Relaxed surfaces of Sc5MgIn3 (P63/mcm)

Miller indices refer to the conventional cell with roughly a = 8.6 Å, c = 6.2 Å. A slab's termination, or an adsorbate's site, needn't be the most stable one. Unless it was free, the lattice is the bulk crystal's, which may come from another functional.

A (10-10) slab (12 In, 4 Mg and 20 Sc atoms), relaxed in PBEsol with the first 12 atoms held:
36
Lattice="6.1345 0 0 0 8.6456 0 0 0 27.5084" pbc="T T F"
In 4.601 1.298 12.571
Sc 1.534 1.59 12.571
Mg 0 4.323 12.571
Mg 3.067 4.323 12.571
Sc 4.601 7.055 12.571
In 1.534 7.347 12.571
Sc 4.601 2.957 14.937
Sc 1.534 5.689 14.937
Sc 0 0 15.067
Sc 3.067 0 15.067
In 1.534 2.81 15.19
In 4.601 5.835 15.19
Sc 1.534 1.295 7.38
Sc 4.601 7.351 7.38
In 4.601 1.623 7.646
In 1.534 7.022 7.646
Sc 0 4.323 7.696
Sc 3.067 4.323 7.696
In 1.534 2.772 9.932
In 4.601 5.874 9.932
Sc 0 0 10.004
Sc 3.067 0 10.004
Sc 4.601 2.992 10.227
Sc 1.534 5.654 10.227
In 4.601 1.546 17.48
In 1.534 7.1 17.48
Sc 1.534 1.35 17.63
Sc 0 4.323 17.592
Sc 3.067 4.323 17.592
Sc 4.601 7.296 17.63
Mg 0 0 19.967
Mg 3.067 0 19.967
In 1.534 2.813 20.135
Sc 4.601 2.949 20.103
Sc 1.534 5.696 20.103
In 4.601 5.833 20.135

A (10-10) slab (12 In, 4 Mg and 20 Sc atoms), relaxed in PBEsol:
36
Lattice="6.1345 0 0 0 8.6456 0 0 0 27.6262" pbc="T T F"
In 1.534 2.679 7.408
In 4.601 5.966 7.408
Sc 4.601 3.007 7.573
Sc 1.534 5.638 7.573
Sc 0 0 7.674
Sc 3.067 0 7.674
Mg 0 4.323 10.009
Mg 3.067 4.323 10.009
In 4.601 1.348 10.058
Sc 1.534 1.554 10.081
Sc 4.601 7.092 10.081
In 1.534 7.297 10.058
Sc 4.601 2.968 12.445
Sc 1.534 5.677 12.445
Sc 0 0 12.553
Sc 3.067 0 12.553
In 1.534 2.808 12.687
In 4.601 5.837 12.687
In 4.601 1.514 14.939
In 1.534 7.131 14.939
Sc 0 4.323 15.073
Sc 3.067 4.323 15.073
Sc 1.534 1.355 15.181
Sc 4.601 7.291 15.181
Sc 4.601 2.769 17.545
Sc 1.534 5.877 17.545
Mg 0 0 17.617
Mg 3.067 0 17.617
In 1.534 2.974 17.568
In 4.601 5.671 17.568
Sc 0 4.323 19.952
Sc 3.067 4.323 19.952
Sc 1.534 1.316 20.053
Sc 4.601 7.33 20.053
In 4.601 1.644 20.218
In 1.534 7.002 20.218

A (0001) slab (12 In, 4 Mg and 20 Sc atoms), relaxed in PBEsol with the first 15 atoms held:
36
Lattice="8.6456 0 0 -4.3228 7.4873 0 0 0 27.169" pbc="T T F"
Sc 2.732 0 12.051
In 5.621 0 12.051
Sc -1.366 2.366 12.051
In 1.512 2.619 12.051
In -2.81 4.868 12.051
Sc 2.957 5.121 12.051
Mg 0 0 13.585
Sc 4.323 2.496 13.585
Sc 0 4.992 13.585
In 3.025 0 15.118
Sc 5.913 0 15.118
Sc 1.366 2.366 15.118
In -1.512 2.619 15.118
In 2.81 4.868 15.118
Sc -2.957 5.121 15.118
Sc 4.323 2.496 7.585
Sc 0 4.992 7.585
In 3.211 0 8.831
In -1.606 2.781 8.831
In 2.717 4.706 8.831
Sc 6.118 0 9.071
Sc 1.264 2.189 9.071
Sc -3.059 5.298 9.071
Sc 4.323 2.496 10.484
Sc 0 4.992 10.484
Mg 0 0 10.611
Mg 0 0 16.625
Sc 4.323 2.496 16.71
Sc 0 4.992 16.71
Sc 2.918 0 18.139
In 5.827 0 18.145
In 1.409 2.441 18.145
Sc -1.459 2.527 18.139
In -2.914 5.047 18.145
Sc 2.864 4.96 18.139
Mg 0 0 19.497

A (11-22) slab (30 In, 10 Mg and 50 Sc atoms), relaxed in PBEsol:
90
Lattice="10.6009 0 0 0 14.9747 0 0 0 25.9052" pbc="T T F"
Mg 3.888 0 7.617
In 6.994 0 7.592
In 6.716 4.916 7.591
In 6.716 10.059 7.591
Sc 1.741 2.209 7.665
Sc 1.741 12.765 7.665
Sc 1.453 7.487 7.756
Mg 8.68 7.487 7.815
Sc 8.719 2.515 7.933
Sc 8.719 12.46 7.933
Sc 3.491 4.992 8.003
Sc 3.491 9.983 8.003
In 0.405 4.79 8.209
In 0.405 10.184 8.209
In 10.575 0 8.265
Sc 5.634 7.487 8.277
Sc 5.569 2.426 8.386
Sc 5.569 12.549 8.386
Sc 8.61 5.122 9.92
Sc 8.61 9.852 9.92
In 3.367 7.487 9.994
In 3.247 2.678 10.148
In 3.247 12.297 10.148
Sc 8.438 0 10.204
Mg 5.316 0 10.421
Sc 0.021 2.512 10.363
Mg 10.558 7.487 10.419
Sc 0.021 12.462 10.363
Sc 2.18 0 10.467
Sc 5.319 5.007 10.491
Sc 5.319 9.967 10.491
In 7.42 2.642 10.82
In 7.42 12.333 10.82
Sc 2 5.147 10.923
In 7.237 7.487 10.944
Sc 2 9.827 10.923
In 10.581 0 12.471
Sc 5.12 2.331 12.549
Sc 5.12 12.643 12.549
In 10.257 4.849 12.558
In 10.257 10.126 12.558
Sc 4.929 7.487 12.664
Mg 7.1 0 12.953
Sc 1.799 2.486 12.953
Sc 7.1 5.002 12.953
Mg 1.799 7.487 12.953
Sc 7.1 9.973 12.953
Sc 1.799 12.488 12.953
Sc 9.271 7.487 13.241
In 3.942 4.849 13.347
In 3.942 10.126 13.347
In 3.619 0 13.434
Sc 9.08 2.331 13.356
Sc 9.08 12.643 13.356
Sc 1.599 5.147 14.982
In 6.962 7.487 14.962
Sc 1.599 9.827 14.982
In 6.78 2.642 15.085
In 6.78 12.333 15.085
Sc 1.419 0 15.439
Sc 8.881 5.007 15.414
Sc 8.881 9.967 15.414
Mg 8.884 0 15.484
Sc 3.578 2.512 15.542
Mg 3.641 7.487 15.486
Sc 3.578 12.462 15.542
Sc 5.761 0 15.701
In 0.352 2.678 15.757
In 0.352 12.297 15.757
In 0.231 7.487 15.911
Sc 5.59 5.122 15.985
Sc 5.59 9.852 15.985
Sc 8.631 2.426 17.519
Sc 8.631 12.549 17.519
In 3.624 0 17.64
Sc 8.566 7.487 17.629
In 3.194 4.79 17.696
In 3.194 10.184 17.696
Sc 0.107 4.992 17.902
Sc 0.107 9.983 17.902
Sc 5.481 2.515 17.972
Sc 5.481 12.46 17.972
Sc 2.145 7.487 18.149
Mg 5.519 7.487 18.091
Sc 1.857 2.209 18.24
Sc 1.857 12.765 18.24
In 7.206 0 18.313
Mg 10.312 0 18.288
In 7.484 4.916 18.314
In 7.484 10.059 18.314

A (10-11) slab (36 In, 12 Mg and 60 Sc atoms), relaxed in PBEsol:
108
Lattice="10.6009 0 0 3.5499 15.7883 0 0 0 29.1356" pbc="T T F"
Mg 9.434 1.205 7.081
Sc 12.498 13.922 7.927
Sc 5.472 6.091 7.984
In 6.962 0.194 8.177
Mg 1.753 1.806 8.284
Mg 8.788 9.666 8.258
Sc 8.701 13.474 8.312
Sc 1.633 5.61 8.361
In 3.561 8.197 8.373
In 9.979 3.639 8.603
In 6.436 11.549 8.647
Sc 5.387 14.38 8.886
Sc 6.999 3.107 8.974
In 3.989 3.709 9.011
Sc 9.011 6.456 8.966
Sc 3.433 11.091 9.01
In 11.029 11.591 9.032
Sc 11.571 8.722 9.545
Sc 4.532 0.838 9.598
Sc 6.163 8.77 9.941
Sc 9.719 0.873 10.021
In 6.69 5.919 10.527
In 3.12 13.827 10.524
Sc 3.539 6.237 10.627
Sc 10.591 14.175 10.609
Sc 1.655 3.543 10.895
Sc 8.728 11.398 10.883
In 7.491 14.081 11.01
In 11.062 6.241 11.089
Sc 8.843 3.923 11.391
Sc 5.29 11.798 11.386
In 7.045 1.337 11.507
In 3.495 9.218 11.456
Sc 5.413 3.736 11.833
Sc 12.492 11.647 11.859
Mg 3.397 1.518 12.322
Mg 10.514 9.386 12.303
Sc 8.65 7.101 12.448
Sc 5.111 14.997 12.413
In 10.818 1.778 12.749
In 7.27 9.65 12.71
Sc 5.327 7.102 12.981
Sc 12.387 14.993 13.015
Sc 9.106 15.36 13.336
In 3.159 4.772 13.375
Sc 2.069 7.475 13.384
In 10.232 12.675 13.372
Sc 10.628 4.749 13.797
Sc 7.085 12.636 13.78
In 7.425 4.995 14.048
In 3.907 12.897 14.058
Sc 8.391 2.254 14.215
Sc 4.83 10.133 14.163
Mg 5.35 2.366 14.548
Mg 12.375 10.284 14.587
Sc 9.334 10.396 14.921
Sc 2.295 2.518 14.972
In 10.3 7.655 15.087
In 6.767 15.541 15.078
Sc 7.097 7.901 15.338
Sc 0.039 0.014 15.356
Sc 5.055 5.175 15.752
In 3.965 7.878 15.761
Sc 12.169 13.079 15.799
In 11.043 15.763 15.763
Sc 8.888 13.446 16.121
Sc 1.797 5.548 16.154
In 10.455 3.001 16.426
In 6.908 10.872 16.386
Sc 9.075 5.549 16.687
Sc 5.564 13.442 16.723
Mg 7.211 3.265 16.832
Mg 3.728 11.132 16.814
Sc 5.233 1.004 17.277
Sc 12.312 8.914 17.302
In 10.68 11.313 17.628
In 3.63 3.432 17.679
Sc 8.883 8.727 17.745
Sc 1.834 0.852 17.75
In 6.664 6.409 18.047
In 13.784 14.357 18.126
Sc 5.469 9.107 18.24
Sc 8.997 1.252 18.253
Sc 3.586 6.414 18.508
Sc 10.684 14.263 18.527
In 11.035 6.731 18.609
In 7.554 14.611 18.612
Sc 8.006 11.777 19.115
Sc 0.962 3.88 19.195
Sc 13.193 11.812 19.537
Sc 6.154 3.929 19.59
In 6.696 1.06 20.104
Sc 3.691 1.559 20.126
In 3.135 8.941 20.124
Sc 8.714 6.194 20.17
Sc 10.726 9.544 20.161
Sc 5.287 14.058 20.249
In 0.688 1.102 20.489
In 7.746 9.011 20.533
In 3.563 4.453 20.762
Sc 5.491 7.04 20.774
Sc 12.574 14.964 20.823
Mg 8.937 2.984 20.878
Mg 5.372 10.844 20.852
In 10.763 12.456 20.958
Sc 1.652 6.559 21.151
Sc 8.777 14.517 21.209
Mg 8.291 11.445 22.054
